Relaxed structures from a DFT study of one N2 molecule in porous organosilicate glass (SiCOH) with two methyl groups to three Si (modelled as Si27C18O45H54)

They can include metastable forms, forms that only their symmetry keeps from distorting, and reference structures, such as a clean host or a free molecule. Many lattices were held, and may come from another functional. Learned potentials proposed many of the starting structures, and made any amorphous part.

A cell of the film with one added N2 (18 C, 54 H, 2 N, 45 O and 27 Si atoms), relaxed in r2SCAN+rVV10:
146
Lattice="13.2797 -0.2623 0.3669 -0.2554 13.3476 0.0317 0.3638 0.0324 12.6453" pbc="T T T"
Si 6.659 3.287 0.291
O 10.136 1.566 0.419
O 3.384 0.461 0.533
O 8.251 3.397 0.53
O 4.187 6.51 0.605
O 5.03 8.988 0.626
Si 3.712 8.049 0.702
O 6.709 10.984 0.717
Si 11.994 4.672 0.972
Si 12.086 12.341 1.032
Si 7.437 12.366 1.087
O 11.669 8.341 1.168
Si 9.536 2.777 1.295
H 1.359 2.505 1.389
O 10.656 3.907 1.486
O 6.585 0.09 1.551
O 5.964 2.64 1.602
H 12.52 1.317 1.715
H 0.635 5.978 1.708
H 2.901 3.271 1.774
O 12.016 10.897 1.754
Si 3.05 0.86 2.07
C 2.202 2.486 2.085
O 2.932 8.244 2.091
O 0.558 9.352 2.057
C 12.364 0.36 2.222
Si 12.264 9.387 2.243
O 8.516 12.108 2.26
C 12.997 5.219 2.412
Si 5.972 1.275 2.467
H 11.401 0.414 2.74
O 9.111 2.22 2.745
H 0.006 4.633 2.673
O 1.933 13.038 2.822
O 4.463 0.93 2.897
H 13.157 0.214 2.959
H 12.429 5.927 3.024
Si 1.866 9.086 2.98
H 1.834 2.737 3.085
O 2.552 10.514 3.358
O 11.504 9.151 3.651
O 6.844 1.451 3.817
Si 8.58 12.001 3.889
Si 2.058 11.921 4.003
Si 8.444 1.637 4.103
H 1.024 7.158 4.248
H 6.915 10.222 4.2
H 6.156 11.814 4.191
O 9.874 11.127 4.279
O 9.065 0.167 4.427
C 1.438 8.14 4.499
C 7.029 11.255 4.543
O 0.555 11.703 4.581
H 11.701 0.005 4.859
H 8.858 8.192 4.86
Si 10.674 9.84 4.865
H 4.242 12.458 4.996
H 2.323 7.986 5.124
H 0.692 8.684 5.088
H 8.294 3.757 5.304
C 3.207 12.441 5.343
C 8.724 2.773 5.511
C 9.543 8.598 5.611
H 7.01 11.26 5.638
H 3.223 0.099 5.67
H 9.795 2.902 5.697
C 12.119 -0.079 5.862
H 12.808 0.76 6.018
H 10.114 7.764 6.029
O 11.7 10.394 6.002
Si 12.725 11.656 6.113
H 3.132 11.75 6.189
H 8.264 2.382 6.424
H 8.947 9.036 6.418
H 11.297 0.025 6.575
O 0.175 11.848 7.203
H 1.848 1.318 7.389
H 10.234 1.879 7.927
H 11.714 2.844 7.857
H 3.029 3.853 8.025
H 2.948 0.149 8.148
N 9.288 11.681 8.206
C 1.991 0.667 8.259
H 6.232 0.795 8.278
C 10.971 2.413 8.535
H 4.478 4.745 8.495
Si 0.334 12.837 8.485
H 7.051 2.332 8.612
H 0.358 4.7 8.621
C 3.458 4.494 8.803
H 2.879 5.422 8.831
H 1.184 8.99 8.909
N 9.96 11.118 8.889
O 12.469 0.041 8.973
C 6.792 1.355 9.034
H 10.45 3.232 9.041
H 7.726 0.821 9.241
H 2.062 1.296 9.152
H 2.4 7.723 9.154
H 2.874 9.427 9.171
C 2.087 8.724 9.467
Si 11.721 1.251 9.747
O 0.554 11.906 9.798
H 6.255 5.943 9.902
C 13.331 4.681 10.01
H 12.264 4.93 9.996
H 0.588 5.844 9.96
H 11.453 7.669 10.145
H 4.995 7.164 10.164
H 5.392 9.772 10.219
O 4.411 2.316 10.32
H 6.423 11.212 10.344
Si 3.452 3.62 10.43
O 10.512 0.613 10.636
Si 5.828 1.564 10.583
H 7.103 9.607 10.648
O 12.805 1.969 10.726
C 5.794 6.596 10.65
O 1.949 3.141 10.819
Si 0.372 3.546 10.808
C 6.213 10.229 10.78
H 11.577 9.271 10.891
H 6.559 7.304 10.985
C 11.3 8.226 11.074
O 2.772 12.452 11.084
O 5.467 0.105 11.209
Si 1.275 11.849 11.24
H 10.232 8.204 11.313
Si 1.784 8.809 11.283
O 6.73 2.412 11.635
O 4.013 4.572 11.62
O 0.607 7.783 11.731
O 1.318 10.306 11.712
Si 5.177 5.61 12.081
O 3.145 8.424 12.068
Si 3.994 12.804 12.087
Si 10.32 0.248 12.196
O 0.494 12.701 12.361
O 8.574 12.99 12.436
Si 12.289 7.523 12.453
Si 5.79 10.424 12.563
O 13.215 3.679 12.687
O 6.426 4.795 12.721
O 11.877 5.973 12.716
O 11.159 12.508 12.688
O 4.525 11.435 12.759

A cell of the film with one added N2 (18 C, 54 H, 2 N, 45 O and 27 Si atoms), relaxed in r2SCAN+rVV10:
146
Lattice="13.2797 -0.2623 0.3669 -0.2554 13.3476 0.0317 0.3638 0.0324 12.6453" pbc="T T T"
Si 6.669 3.29 0.293
O 10.146 1.565 0.414
O 3.372 0.486 0.522
O 8.26 3.395 0.539
O 4.21 6.517 0.608
Si 3.713 8.049 0.705
O 5.017 9.01 0.655
O 6.696 11.003 0.696
Si 12.005 4.659 0.967
N 8.29 8.169 1.021
Si 12.077 12.324 1.018
O 11.653 8.326 1.136
Si 7.439 12.376 1.07
Si 9.546 2.77 1.297
H 1.353 2.517 1.416
O 10.667 3.9 1.49
O 6.602 0.105 1.553
O 5.963 2.65 1.602
H 12.528 1.295 1.712
H 0.64 5.984 1.698
O 11.994 10.878 1.735
H 2.899 3.279 1.793
O 0.532 9.331 2.048
Si 3.049 0.867 2.067
C 2.203 2.493 2.105
O 2.906 8.226 2.081
N 8.337 8.577 2.054
C 12.363 0.337 2.215
Si 12.24 9.366 2.223
O 8.525 12.092 2.233
C 13.004 5.222 2.403
Si 5.975 1.285 2.467
H 11.399 0.396 2.73
O 9.122 2.204 2.744
H 0.016 4.642 2.672
O 1.937 13.036 2.809
O 4.467 0.927 2.888
H 13.153 0.181 2.954
H 12.431 5.931 3.009
Si 1.844 9.074 2.969
H 1.844 2.736 3.11
O 2.53 10.504 3.334
O 11.466 9.121 3.622
O 6.842 1.466 3.819
Si 8.564 11.975 3.862
Si 2.052 11.914 3.986
Si 8.447 1.621 4.099
H 6.133 11.788 4.105
H 6.896 10.198 4.151
H 1.011 7.153 4.251
O 9.85 11.101 4.275
O 9.043 0.139 4.412
C 1.421 8.137 4.494
C 6.998 11.235 4.487
O 0.548 11.713 4.565
H 11.663 -0.017 4.861
H 8.825 8.185 4.897
Si 10.658 9.813 4.851
H 4.244 12.421 4.976
H 2.307 7.992 5.12
H 0.673 8.683 5.081
H 8.335 3.735 5.316
C 3.209 12.417 5.324
C 8.752 2.743 5.514
C 9.542 8.576 5.625
H 6.948 11.25 5.58
H 3.238 0.077 5.654
H 9.825 2.855 5.693
C 12.085 -0.105 5.862
H 12.762 0.742 6.025
H 10.121 7.734 6.016
O 11.705 10.367 5.969
Si 12.713 11.639 6.097
H 3.128 11.725 6.17
H 8.292 2.353 6.426
H 8.985 9.015 6.458
H 11.265 -0.022 6.58
O 0.166 11.831 7.187
H 1.856 1.294 7.368
H 10.265 1.899 7.919
H 11.756 2.846 7.854
H 3.042 3.862 8.025
H 2.951 0.123 8.13
C 1.996 0.645 8.239
H 6.251 0.783 8.287
C 11.007 2.421 8.529
H 4.482 4.767 8.498
Si 0.335 12.819 8.469
H 7.076 2.318 8.614
H 0.371 4.691 8.627
C 3.464 4.506 8.804
H 2.876 5.428 8.833
H 1.183 8.957 8.903
O 12.474 0.027 8.968
C 6.811 1.346 9.041
H 10.495 3.245 9.038
H 2.069 1.276 9.131
H 2.409 7.699 9.149
H 2.871 9.407 9.153
H 7.741 0.81 9.259
C 2.091 8.699 9.458
Si 11.74 1.246 9.739
O 0.561 11.888 9.782
H 6.275 5.955 9.902
C 13.343 4.671 10.016
H 12.277 4.918 10.002
H 0.601 5.833 9.968
H 11.539 7.639 10.1
H 5.027 7.186 10.174
H 5.336 9.765 10.234
O 4.43 2.329 10.311
H 6.375 11.201 10.336
Si 3.467 3.629 10.43
O 10.521 0.624 10.626
Si 5.84 1.568 10.584
H 7.051 9.597 10.649
O 12.831 1.952 10.722
C 5.82 6.607 10.656
O 1.969 3.14 10.824
Si 0.388 3.533 10.81
C 6.165 10.224 10.782
H 11.603 9.241 10.856
H 6.593 7.302 10.997
C 11.339 8.19 11.025
O 2.768 12.46 11.077
O 5.464 0.113 11.213
H 10.265 8.143 11.226
Si 1.278 11.838 11.227
Si 1.797 8.795 11.275
O 6.741 2.414 11.638
O 4.031 4.582 11.619
O 0.626 7.769 11.737
O 1.334 10.295 11.697
Si 5.197 5.618 12.08
O 3.162 8.417 12.056
Si 3.983 12.82 12.085
Si 10.323 0.253 12.183
O 0.486 12.678 12.349
Si 12.302 7.502 12.43
O 8.573 13.005 12.42
Si 5.765 10.437 12.567
O 13.226 3.658 12.69
O 6.445 4.801 12.721
O 11.891 5.952 12.697
O 11.153 12.502 12.673
O 4.506 11.454 12.772

A cell of the film with one added N2 (18 C, 54 H, 2 N, 45 O and 27 Si atoms), relaxed in r2SCAN+rVV10:
146
Lattice="13.2797 -0.2623 0.3669 -0.2554 13.3476 0.0317 0.3638 0.0324 12.6453" pbc="T T T"
Si 6.656 3.282 0.296
O 10.13 1.569 0.418
O 3.391 0.451 0.537
O 8.247 3.404 0.541
O 4.196 6.508 0.62
Si 3.719 8.047 0.721
O 5.039 8.985 0.665
N 8.293 7.128 0.773
O 6.721 10.979 0.751
Si 11.988 4.678 0.969
Si 12.092 12.344 1.033
Si 7.449 12.367 1.099
O 11.662 8.352 1.155
Si 9.534 2.779 1.298
H 1.374 2.504 1.384
O 10.651 3.913 1.484
O 6.6 0.093 1.563
O 5.958 2.638 1.607
H 12.528 1.322 1.711
H 0.624 5.993 1.709
H 2.919 3.264 1.772
N 8.376 6.673 1.784
O 12.018 10.902 1.759
Si 3.056 0.854 2.073
C 2.215 2.484 2.083
O 2.923 8.233 2.102
O 0.548 9.343 2.063
C 12.373 0.365 2.221
Si 12.257 9.389 2.241
O 8.539 12.119 2.266
C 12.989 5.228 2.409
Si 5.976 1.275 2.476
H 11.409 0.42 2.738
O 9.115 2.217 2.748
H 0.001 4.641 2.668
O 1.935 13.037 2.828
O 4.468 0.92 2.902
H 13.165 0.221 2.958
H 12.416 5.93 3.024
Si 1.857 9.081 2.986
H 1.845 2.74 3.081
O 2.545 10.509 3.356
O 11.485 9.147 3.642
O 6.845 1.461 3.826
Si 8.585 12.006 3.894
Si 2.058 11.916 4.006
Si 8.447 1.642 4.109
H 6.915 10.227 4.169
H 6.157 11.819 4.163
H 1.016 7.159 4.261
O 9.873 11.13 4.299
O 9.06 0.171 4.443
C 1.428 8.142 4.509
C 7.024 11.257 4.524
O 0.556 11.703 4.585
H 11.698 -0.005 4.87
H 8.839 8.201 4.87
Si 10.67 9.833 4.869
H 4.246 12.438 4.998
H 2.313 7.992 5.136
H 0.681 8.687 5.095
H 8.309 3.772 5.29
C 3.211 12.429 5.345
C 8.731 2.787 5.509
C 9.539 8.593 5.615
H 6.987 11.25 5.618
H 3.233 0.088 5.673
H 9.802 2.91 5.696
C 12.109 -0.096 5.876
H 12.79 0.746 6.046
H 10.11 7.748 6.013
O 11.709 10.376 6
Si 12.725 11.643 6.119
H 3.131 11.738 6.191
H 8.266 2.409 6.424
H 8.962 9.025 6.438
H 11.282 -0.006 6.585
O 0.179 11.836 7.208
H 1.855 1.305 7.395
H 10.247 1.87 7.917
H 11.73 2.829 7.853
H 3.042 3.833 8.03
H 2.952 0.135 8.155
C 1.996 0.654 8.265
H 6.21 0.802 8.282
C 10.982 2.402 8.528
H 4.486 4.732 8.504
Si 0.338 12.824 8.491
H 7.03 2.34 8.612
H 0.356 4.696 8.617
C 3.464 4.481 8.806
H 2.883 5.407 8.822
H 1.188 8.966 8.925
O 12.474 0.025 8.986
C 6.777 1.361 9.033
H 10.462 3.223 9.03
H 7.714 0.829 9.232
H 2.065 1.283 9.158
H 2.409 7.703 9.174
H 2.878 9.41 9.181
C 2.094 8.705 9.483
Si 11.723 1.241 9.747
O 0.566 11.89 9.801
H 6.25 5.949 9.907
C 13.329 4.681 10.005
H 12.264 4.932 9.99
H 0.59 5.842 9.954
H 11.524 7.667 10.121
H 5.002 7.18 10.181
H 5.418 9.766 10.246
O 4.407 2.314 10.345
Si 3.449 3.619 10.44
H 6.468 11.191 10.382
O 10.51 0.613 10.637
Si 5.826 1.56 10.591
O 12.801 1.968 10.728
C 5.797 6.6 10.662
H 7.124 9.578 10.692
O 1.944 3.142 10.823
Si 0.367 3.547 10.806
C 6.24 10.211 10.815
H 11.655 9.272 10.863
H 6.57 7.296 11
C 11.354 8.233 11.043
O 2.782 12.432 11.093
O 5.471 0.098 11.213
Si 1.282 11.836 11.246
H 10.281 8.228 11.256
Si 1.797 8.799 11.299
O 6.736 2.403 11.641
O 4.004 4.582 11.625
O 1.318 10.294 11.721
O 0.629 7.767 11.76
Si 5.175 5.611 12.086
O 3.165 8.43 12.08
Si 4.003 12.792 12.094
Si 10.321 0.249 12.197
Si 12.303 7.526 12.448
O 0.501 12.694 12.362
O 8.578 12.983 12.44
Si 5.805 10.415 12.592
O 13.209 3.687 12.683
O 6.421 4.787 12.722
O 11.869 5.981 12.715
O 11.166 12.515 12.689
O 4.54 11.429 12.773

A cell of the film with one added N2 (18 C, 54 H, 2 N, 45 O and 27 Si atoms), relaxed in r2SCAN+rVV10:
146
Lattice="13.2797 -0.2623 0.3669 -0.2554 13.3476 0.0317 0.3638 0.0324 12.6453" pbc="T T T"
Si 6.67 3.286 0.285
O 10.162 1.569 0.409
O 3.375 0.475 0.537
O 8.263 3.384 0.52
O 4.201 6.517 0.594
O 5.024 8.999 0.6
Si 3.712 8.052 0.68
O 6.72 10.979 0.675
Si 11.996 4.671 0.981
Si 12.092 12.339 1.04
Si 7.445 12.355 1.073
O 11.662 8.347 1.167
Si 9.547 2.768 1.289
H 1.366 2.528 1.417
O 6.588 0.071 1.546
O 10.659 3.905 1.495
O 5.977 2.626 1.591
H 12.532 1.317 1.713
H 0.636 5.98 1.719
H 2.917 3.282 1.791
O 12.028 10.898 1.767
Si 3.052 0.87 2.078
C 2.215 2.502 2.106
O 2.935 8.245 2.071
O 0.559 9.336 2.052
C 12.373 0.363 2.225
Si 12.266 9.383 2.247
O 8.517 12.081 2.25
C 12.998 5.219 2.421
Si 5.981 1.262 2.457
H 11.409 0.422 2.741
O 9.117 2.197 2.732
H 0.007 4.634 2.683
O 1.935 13.051 2.834
O 4.473 0.927 2.893
H 13.164 0.218 2.964
H 12.429 5.927 3.034
Si 1.876 9.086 2.966
H 1.859 2.75 3.111
O 2.557 10.521 3.327
O 11.513 9.142 3.658
O 6.851 1.438 3.808
Si 8.58 11.978 3.879
Si 2.064 11.916 3.997
Si 8.453 1.618 4.094
H 6.911 10.202 4.176
H 6.153 11.794 4.179
H 1.057 7.162 4.254
O 9.872 11.107 4.28
O 9.064 0.145 4.417
C 1.47 8.147 4.495
C 7.026 11.232 4.528
O 0.564 11.688 4.577
H 11.694 -0.012 4.86
H 8.866 8.181 4.884
Si 10.683 9.829 4.873
H 4.24 12.514 4.982
H 2.363 7.999 5.11
H 0.729 8.691 5.091
H 8.311 3.739 5.296
C 3.214 12.417 5.343
C 8.74 2.754 5.501
C 9.561 8.584 5.627
H 7.002 11.226 5.623
H 3.177 0.036 5.73
N 4.066 2.66 5.66
H 9.811 2.878 5.684
C 12.128 -0.087 5.857
H 12.818 0.754 5.996
N 5.106 2.89 5.979
H 10.138 7.748 6.035
O 11.709 10.39 6.007
Si 12.737 11.65 6.111
H 3.193 11.677 6.149
H 8.278 2.366 6.413
H 8.978 9.02 6.444
H 11.319 0.02 6.584
O 0.196 11.851 7.198
H 1.886 1.316 7.39
H 10.243 1.894 7.936
H 11.722 2.861 7.869
H 2.94 3.941 8.055
H 2.972 0.138 8.155
C 2.019 0.663 8.261
H 6.235 0.771 8.281
C 10.982 2.423 8.546
H 4.449 4.757 8.477
Si 0.352 12.841 8.479
H 7.031 2.326 8.577
H 0.358 4.705 8.632
C 3.433 4.543 8.825
H 2.897 5.493 8.902
H 1.151 9.019 8.905
O 12.492 0.052 8.961
C 6.79 1.355 9.022
H 10.462 3.236 9.062
H 2.365 7.744 9.121
H 7.733 0.84 9.239
H 2.089 1.291 9.154
H 2.845 9.447 9.154
C 2.06 8.742 9.451
Si 11.738 1.251 9.745
O 0.56 11.912 9.797
H 6.279 5.914 9.902
C 13.33 4.683 10.021
H 12.262 4.924 10.008
H 0.581 5.848 9.973
H 5.03 7.149 10.155
H 11.422 7.655 10.153
H 5.328 9.788 10.207
O 4.411 2.332 10.288
H 6.371 11.221 10.304
Si 3.455 3.634 10.434
O 10.535 0.6 10.633
Si 5.826 1.58 10.569
C 5.823 6.577 10.645
H 7.048 9.613 10.596
O 12.818 1.967 10.732
C 6.166 10.241 10.747
O 1.957 3.15 10.832
Si 0.377 3.547 10.817
H 11.536 9.26 10.897
H 6.595 7.279 10.975
C 11.27 8.213 11.082
O 2.773 12.464 11.085
O 5.461 0.129 11.212
Si 1.28 11.855 11.24
H 10.205 8.18 11.331
Si 1.775 8.813 11.271
O 6.726 2.436 11.616
O 4.037 4.562 11.633
O 0.593 7.793 11.72
O 1.327 10.312 11.712
O 3.138 8.41 12.045
Si 5.198 5.607 12.083
Si 3.992 12.822 12.09
Si 10.336 0.246 12.194
O 0.496 12.701 12.363
O 8.585 13.003 12.437
Si 12.279 7.524 12.455
Si 5.781 10.435 12.538
O 13.218 3.679 12.696
O 6.444 4.801 12.742
O 11.878 5.972 12.726
O 11.163 12.499 12.699
O 4.529 11.456 12.763

A cell of the film with one added N2 (18 C, 54 H, 2 N, 45 O and 27 Si atoms), relaxed in r2SCAN+rVV10:
146
Lattice="13.2797 -0.2623 0.3669 -0.2554 13.3476 0.0317 0.3638 0.0324 12.6453" pbc="T T T"
O 4.205 11.388 0.181
Si 6.698 3.267 0.349
O 10.173 1.543 0.472
O 3.42 0.445 0.58
O 8.29 3.375 0.595
O 4.239 6.49 0.665
N 8.153 7.442 0.733
O 5.061 8.975 0.719
Si 3.75 8.024 0.768
O 6.752 10.962 0.784
Si 12.028 4.652 1.022
Si 7.485 12.347 1.136
Si 12.128 12.318 1.078
O 11.683 8.334 1.184
H 1.408 2.491 1.449
Si 9.575 2.75 1.354
O 10.693 3.885 1.541
O 6.641 0.076 1.605
O 5.997 2.621 1.658
H 12.569 1.295 1.76
H 2.953 3.249 1.84
H 0.662 5.974 1.759
N 8.359 7.211 1.8
O 12.054 10.877 1.806
Si 3.092 0.836 2.121
C 2.25 2.465 2.146
O 2.949 8.201 2.148
O 0.573 9.303 2.099
C 12.41 0.338 2.268
Si 12.283 9.359 2.279
O 8.575 12.091 2.301
Si 6.014 1.254 2.521
C 13.029 5.206 2.461
H 0.045 4.621 2.72
H 11.446 0.395 2.784
O 9.157 2.188 2.803
O 4.507 0.896 2.946
O 1.974 13.012 2.869
H 13.201 0.19 3.006
Si 1.88 9.05 3.027
H 1.882 2.712 3.147
H 12.454 5.907 3.076
O 2.566 10.481 3.391
O 11.513 9.113 3.68
O 6.881 1.437 3.873
Si 8.614 11.968 3.929
Si 2.089 11.89 4.045
Si 8.483 1.607 4.16
H 6.943 10.188 4.181
H 6.185 11.78 4.188
H 1.04 7.133 4.311
O 9.901 11.093 4.336
O 9.088 0.13 4.484
C 7.051 11.215 4.546
C 1.451 8.118 4.554
O 0.587 11.688 4.626
H 11.716 -0.032 4.917
H 8.882 8.157 4.925
Si 10.703 9.8 4.909
H 4.282 12.397 5.035
H 0.703 8.666 5.137
H 2.336 7.971 5.182
H 8.347 3.723 5.373
C 3.248 12.39 5.384
C 8.775 2.736 5.572
H 7.01 11.197 5.64
H 3.275 0.048 5.718
C 9.577 8.562 5.666
H 9.847 2.858 5.752
C 12.13 -0.123 5.922
O 11.744 10.348 6.036
H 12.807 0.722 6.093
H 10.152 7.726 6.076
Si 12.754 11.62 6.16
H 3.167 11.695 6.227
H 8.318 2.34 6.484
H 8.997 9.002 6.483
H 11.304 -0.041 6.633
O 0.208 11.814 7.249
H 1.895 1.279 7.43
H 11.781 2.816 7.905
H 10.294 1.863 7.972
H 3.065 3.837 8.088
H 2.991 0.107 8.19
C 2.036 0.629 8.301
H 6.278 0.779 8.334
Si 0.376 12.801 8.531
C 11.033 2.391 8.581
H 4.517 4.726 8.555
H 7.094 2.317 8.671
H 0.404 4.673 8.674
C 3.498 4.477 8.865
H 2.92 5.405 8.895
O 12.514 0.008 9.031
H 1.223 8.938 8.968
C 6.836 1.339 9.091
H 10.517 3.215 9.085
H 2.109 1.258 9.193
H 2.455 7.686 9.217
H 2.908 9.396 9.226
H 7.77 0.808 9.303
C 2.131 8.684 9.527
Si 11.77 1.225 9.797
O 0.605 11.87 9.843
H 12.308 4.904 10.045
H 0.632 5.819 10.011
H 6.293 5.916 9.954
C 13.374 4.656 10.062
H 5.036 7.14 10.219
H 11.572 7.615 10.153
H 5.423 9.737 10.297
O 4.451 2.295 10.376
H 6.47 11.166 10.417
Si 3.494 3.6 10.491
Si 5.869 1.545 10.639
O 10.555 0.598 10.685
C 5.836 6.572 10.704
H 7.133 9.557 10.733
O 12.852 1.942 10.781
O 1.992 3.121 10.881
Si 0.413 3.522 10.862
H 11.665 9.225 10.889
C 6.248 10.188 10.857
H 6.604 7.277 11.034
C 11.383 8.181 11.071
O 2.818 12.419 11.137
O 5.508 0.085 11.264
H 10.307 8.157 11.271
Si 1.83 8.777 11.342
Si 1.32 11.817 11.288
O 6.769 2.394 11.692
O 4.06 4.549 11.683
O 0.658 7.748 11.8
O 1.359 10.275 11.763
Si 5.223 5.59 12.137
O 3.195 8.402 12.126
Si 4.035 12.783 12.142
Si 10.361 0.228 12.243
O 0.535 12.67 12.406
Si 12.332 7.496 12.487
O 8.616 12.966 12.48
Si 5.827 10.4 12.637
O 13.251 3.659 12.739
O 11.202 12.489 12.735
O 6.475 4.779 12.78
O 11.906 5.952 12.764

A cell of the film with one added N2 (18 C, 54 H, 2 N, 45 O and 27 Si atoms), relaxed in r2SCAN+rVV10:
146
Lattice="13.2797 -0.2623 0.3669 -0.2554 13.3476 0.0317 0.3638 0.0324 12.6453" pbc="T T T"
Si 6.645 3.293 0.279
O 10.13 1.579 0.402
O 3.365 0.476 0.532
O 8.238 3.404 0.517
O 4.175 6.518 0.58
O 5.011 8.998 0.597
Si 3.695 8.056 0.667
O 6.693 10.994 0.691
Si 11.979 4.678 0.947
Si 12.061 12.341 1.02
O 11.649 8.339 1.145
Si 7.418 12.373 1.076
Si 9.524 2.785 1.28
H 1.339 2.512 1.394
O 10.643 3.918 1.474
O 6.566 0.09 1.556
O 5.95 2.642 1.588
H 12.504 1.314 1.709
H 0.619 6.001 1.668
O 11.987 10.895 1.736
H 2.877 3.282 1.787
O 0.531 9.355 2.043
Si 3.033 0.87 2.072
C 2.18 2.494 2.093
O 2.907 8.254 2.05
C 12.345 0.356 2.214
Si 12.237 9.385 2.225
O 8.501 12.104 2.244
C 12.986 5.238 2.38
Si 5.956 1.284 2.463
H 0.002 4.659 2.647
H 11.383 0.412 2.734
O 9.101 2.222 2.727
O 1.921 13.043 2.821
H 13.139 0.205 2.95
O 4.448 0.943 2.896
H 12.416 5.95 2.987
Si 1.847 9.088 2.953
H 1.808 2.738 3.093
O 2.532 10.514 3.338
O 11.472 9.144 3.631
O 6.832 1.469 3.81
Si 8.568 12.002 3.873
Si 2.042 11.917 3.994
Si 8.435 1.643 4.088
H 1.072 7.124 4.193
H 6.895 10.227 4.178
H 6.147 11.824 4.177
O 9.866 11.137 4.267
O 9.047 0.17 4.411
C 1.433 8.121 4.463
C 7.016 11.258 4.527
O 0.54 11.698 4.571
H 8.789 8.249 4.843
Si 10.652 9.837 4.85
H 11.68 -0.005 4.858
H 0.65 8.626 5.039
H 4.229 12.446 4.986
H 2.312 8.002 5.105
H 8.327 3.772 5.284
C 3.195 12.425 5.335
C 8.736 2.779 5.493
C 9.499 8.616 5.591
H 6.994 11.255 5.622
H 3.209 0.079 5.672
H 9.81 2.885 5.676
C 12.096 -0.095 5.862
H 12.781 0.746 6.026
H 10.048 7.753 5.98
O 11.689 10.376 5.986
N 12.742 4.743 6.108
N 11.911 5.481 6.092
Si 12.709 11.641 6.104
H 3.123 11.726 6.175
H 8.272 2.401 6.408
H 8.933 9.058 6.416
H 11.274 -0.003 6.576
O 0.163 11.833 7.192
H 1.825 1.31 7.372
H 11.724 2.787 7.814
H 10.219 1.867 7.914
H 2.999 3.87 8.007
H 2.928 0.146 8.133
C 1.97 0.661 8.243
H 6.225 0.782 8.274
C 10.973 2.395 8.505
H 4.457 4.751 8.472
Si 0.319 12.825 8.473
H 7.044 2.321 8.597
H 0.343 4.68 8.596
C 3.438 4.505 8.785
H 2.865 5.436 8.821
H 1.145 9.033 8.889
O 12.45 0.018 8.97
C 6.782 1.348 9.027
H 10.478 3.24 8.995
H 2.039 1.292 9.135
H 2.355 7.753 9.107
H 2.84 9.454 9.143
H 7.715 0.817 9.246
C 2.051 8.751 9.436
Si 11.708 1.239 9.732
O 0.548 11.896 9.786
H 0.565 5.838 9.926
H 6.265 5.934 9.891
C 13.311 4.671 9.982
H 12.244 4.914 9.962
H 5.006 7.16 10.135
H 11.429 7.676 10.12
H 5.338 9.806 10.201
O 4.397 2.324 10.296
H 6.388 11.232 10.319
Si 3.437 3.627 10.41
O 10.493 0.618 10.623
Si 5.812 1.572 10.57
C 5.799 6.593 10.632
H 7.052 9.619 10.611
O 12.794 1.961 10.707
O 1.936 3.146 10.803
Si 0.355 3.542 10.787
C 6.171 10.252 10.755
H 11.554 9.276 10.871
H 6.563 7.299 10.969
C 11.277 8.231 11.051
O 2.752 12.467 11.082
O 5.447 0.119 11.209
Si 1.26 11.852 11.233
H 10.21 8.206 11.293
Si 1.765 8.816 11.256
O 6.714 2.425 11.619
O 4.005 4.577 11.599
O 0.588 7.79 11.703
O 1.311 10.31 11.708
O 3.132 8.419 12.026
Si 5.169 5.614 12.061
Si 3.973 12.819 12.086
Si 10.301 0.259 12.184
O 0.468 12.7 12.347
Si 12.271 7.526 12.428
O 8.552 13.015 12.432
Si 5.767 10.44 12.542
O 13.195 3.679 12.665
O 6.413 4.801 12.714
O 11.861 5.975 12.686
O 11.134 12.513 12.678
O 4.504 11.45 12.758
